Relaxed structures: CaScCuS3

In CaScCuS3, every Sc atom was replaced by Al, In, La or Lu. Each began in the structure of CaScCuS3, and the atoms and the lattice relaxed within its symmetry.

CaScCuS3 (Cmcm), relaxed in r2SCAN (VASP):
{"group": "Cmcm", "cell": {"a": 3.747, "b": 12.488, "c": 9.75}, "sites": [["Ca", "4c", 0, 0.2471, 0.25], ["Cu", "4c", 0, 0.475, 0.75], ["S", "4c", 0, 0.083, 0.75], ["S", "8f", 0, 0.3639, 0.5644], ["Sc", "4a", 0, 0, 0]]}

CaScCuS3 (Cmcm), relaxed in PBEsol (VASP):
{"group": "Cmcm", "cell": {"a": 3.703, "b": 12.319, "c": 9.607}, "sites": [["Ca", "4c", 0, 0.2467, 0.25], ["Cu", "4c", 0, 0.4744, 0.75], ["S", "4c", 0, 0.0834, 0.75], ["S", "8f", 0, 0.3619, 0.5629], ["Sc", "4a", 0, 0, 0]]}

CaScCuS3 (Cmcm), relaxed in BEEF-vdW (VASP):
{"group": "Cmcm", "cell": {"a": 3.774, "b": 12.603, "c": 9.8}, "sites": [["Ca", "4c", 0, 0.2468, 0.75], ["Cu", "4c", 0, 0.4749, 0.25], ["S", "4c", 0, 0.0844, 0.25], ["S", "8f", 0, 0.3641, 0.0626], ["Sc", "4a", 0, 0, 0]]}

CaAlCuS3 (Cmcm), unstable to distortion according to a learned potential, relaxed in PBEsol (VASP):
{"group": "Cmcm", "cell": {"a": 3.616, "b": 12.074, "c": 9.453}, "sites": [["Al", "4a", 0, 0, 0], ["Ca", "4c", 0, 0.249, 0.75], ["Cu", "4c", 0, 0.4637, 0.25], ["S", "4c", 0, 0.0779, 0.25], ["S", "8f", 0, 0.3671, 0.0461]]}

CaAlCuS3 (Cmcm), unstable to distortion according to a learned potential, relaxed in BEEF-vdW (VASP):
{"group": "Cmcm", "cell": {"a": 3.658, "b": 12.322, "c": 9.721}, "sites": [["Al", "4a", 0, 0, 0], ["Ca", "4c", 0, 0.2516, 0.25], ["Cu", "4c", 0, 0.4612, 0.75], ["S", "4c", 0, 0.0783, 0.75], ["S", "8f", 0, 0.3699, 0.5458]]}

CaInCuS3 (Cmcm), relaxed in PBEsol (VASP):
{"group": "Cmcm", "cell": {"a": 3.765, "b": 12.121, "c": 10.039}, "sites": [["Ca", "4c", 0, 0.2472, 0.75], ["Cu", "4c", 0, 0.4683, 0.25], ["In", "4a", 0, 0, 0], ["S", "4c", 0, 0.0833, 0.25], ["S", "8f", 0, 0.3591, 0.0611]]}

CaInCuS3 (Cmcm), relaxed in BEEF-vdW (VASP):
{"group": "Cmcm", "cell": {"a": 3.838, "b": 12.444, "c": 10.293}, "sites": [["Ca", "4c", 0, 0.2492, 0.25], ["Cu", "4c", 0, 0.4672, 0.75], ["In", "4a", 0, 0, 0], ["S", "4c", 0, 0.0851, 0.75], ["S", "8f", 0, 0.3615, 0.5616]]}

CaLaCuS3 (Cmcm), unstable to distortion according to a learned potential, relaxed in PBEsol (VASP):
{"group": "Cmcm", "cell": {"a": 3.909, "b": 12.312, "c": 10.78}, "sites": [["Ca", "4c", 0, 0.2473, 0.75], ["Cu", "4c", 0, 0.4752, 0.25], ["La", "4a", 0, 0, 0], ["S", "4c", 0, 0.0833, 0.25], ["S", "8f", 0, 0.3531, 0.0882]]}

CaLaCuS3 (Cmcm), unstable to distortion according to a learned potential, relaxed in BEEF-vdW (VASP):
{"group": "Cmcm", "cell": {"a": 3.988, "b": 12.684, "c": 10.928}, "sites": [["Ca", "4c", 0, 0.246, 0.25], ["Cu", "4c", 0, 0.4759, 0.75], ["La", "4a", 0, 0, 0], ["S", "4c", 0, 0.0861, 0.75], ["S", "8f", 0, 0.3555, 0.5865]]}

CaLuCuS3 (Cmcm), relaxed in PBEsol (VASP):
{"group": "Cmcm", "cell": {"a": 3.763, "b": 12.393, "c": 9.894}, "sites": [["Ca", "4c", 0, 0.2466, 0.75], ["Cu", "4c", 0, 0.4754, 0.25], ["Lu", "4a", 0, 0, 0], ["S", "4c", 0, 0.085, 0.25], ["S", "8f", 0, 0.3592, 0.0699]]}

CaLuCuS3 (Cmcm), relaxed in BEEF-vdW (VASP):
{"group": "Cmcm", "cell": {"a": 3.842, "b": 12.691, "c": 10.087}, "sites": [["Ca", "4c", 0, 0.2465, 0.25], ["Cu", "4c", 0, 0.4757, 0.75], ["Lu", "4a", 0, 0, 0], ["S", "4c", 0, 0.0861, 0.75], ["S", "8f", 0, 0.3612, 0.5692]]}

CaLuCuS3 (Cmcm), held on the lattice of CaScCuS3, relaxed in r2SCAN (VASP):
{"group": "Cmcm", "cell": {"a": 3.747, "b": 12.489, "c": 9.754}, "sites": [["Ca", "4c", 0, 0.2482, 0.25], ["Cu", "4c", 0, 0.4739, 0.75], ["Lu", "4a", 0, 0, 0], ["S", "4c", 0, 0.0845, 0.75], ["S", "8f", 0, 0.3585, 0.5681]]}

CaLuCuS3 (Cmcm), held on the lattice of CaScCuS3, relaxed in PBEsol (VASP):
{"group": "Cmcm", "cell": {"a": 3.703, "b": 12.319, "c": 9.607}, "sites": [["Ca", "4c", 0, 0.2481, 0.25], ["Cu", "4c", 0, 0.4737, 0.75], ["Lu", "4a", 0, 0, 0], ["S", "4c", 0, 0.0853, 0.75], ["S", "8f", 0, 0.3564, 0.5668]]}

CaLuCuS3 (Cmcm), held on the lattice of CaScCuS3, relaxed in BEEF-vdW (VASP):
{"group": "Cmcm", "cell": {"a": 3.774, "b": 12.602, "c": 9.8}, "sites": [["Ca", "4c", 0, 0.2475, 0.25], ["Cu", "4c", 0, 0.4741, 0.75], ["Lu", "4a", 0, 0, 0], ["S", "4c", 0, 0.0863, 0.75], ["S", "8f", 0, 0.3584, 0.5666]]}
